Relaxed point defects in Cs4Ca3Cl10 (I4/mmm)

Each is one defect in a periodic cell, named by the atoms that it adds and removes. Nearby atoms may have rearranged, and its site needn't be the most stable one. Unless it was free, the lattice is the bulk crystal's, which may come from another functional.

Cl in place of one Ca atom (Ca11Cl41Cs16, charge +1), loosely relaxed in r2SCAN+rVV10:
68
Lattice="-10.7117 0 0 -5.3558 10.7117 0 2.6779 -2.6779 -19.2329" pbc="T T T"
Cl -2.231 0.082 -19.169
Ca -2.81 2.576 -19.216
Cl -10.679 2.774 -19.188
Ca -7.869 2.966 -19.23
Cl -1.132 4.725 -19.167
Cl -2.577 7.296 -19.093
Cl -7.836 2.816 -16.579
Cl -2.786 2.75 -16.563
Cs -5.41 5.57 -16.607
Cl -13.258 7.722 -16.635
Cl -8.181 7.995 -16.5
Cs -0.101 -0.35 -16.443
Cs -5.307 -0.024 -16.342
Cs -10.555 5.388 -16.165
Cl -8.048 -0.079 -14.109
Cl -10.68 2.578 -14.028
Cl -2.651 -0.051 -13.907
Ca -7.998 2.605 -13.858
Cl -5.341 7.924 -13.949
Cl -5.329 2.629 -13.834
Ca -2.654 2.634 -13.837
Cl -7.987 5.297 -13.793
Cl -2.625 5.304 -13.817
Ca -13.374 7.967 -13.839
Cl -10.704 8.001 -13.786
Ca -8.024 7.982 -13.771
Cs 0.033 -0.047 -11.564
Cs -5.357 -0.027 -11.492
Cs -5.309 5.314 -11.462
Cs -10.683 5.225 -11.45
Cl -8.073 2.511 -11.176
Cl -13.439 8.074 -11.168
Cl -2.601 2.629 -11.149
Cl -7.959 8.003 -11.109
Cl -0.085 0.061 -8.204
Cl -5.341 0.034 -8.139
Cl -10.694 5.203 -8.07
Cl -5.328 5.477 -8.073
Cs -8.01 2.725 -7.824
Cs -2.691 2.709 -7.795
Cs -13.377 7.992 -7.82
Cs -8.019 8.02 -7.783
Ca -0.029 0.021 -5.612
Ca -5.387 0.022 -5.486
Cl -10.703 8.031 -5.463
Cl -8.093 0.028 -5.392
Cl -5.357 2.716 -5.422
Ca -10.691 5.32 -5.4
Cl -8.015 5.401 -5.353
Ca -5.339 5.417 -5.393
Cl -2.677 -0.006 -5.265
Cl -2.657 5.34 -5.331
Cl -5.367 8.116 -5.177
Cl -10.746 2.624 -5.081
Cs -13.186 8.006 -3.003
Cs -7.922 2.813 -2.917
Cl -5.568 0.058 -2.787
Cs -2.903 2.493 -2.793
Cl -10.636 5.445 -2.675
Cl -5.285 5.352 -2.661
Cs -8.332 8.228 -2.733
Cl -5.297 9.805 -1.991
Cl -8.054 1.2 -0.084
Cl -7.963 6.022 -0.112
Cl -8.37 10.566 -0.122
Ca -5.624 0.161 -0.016
Cl -12.003 3.393 -0.002
Cl -11.204 8.179 -0.05
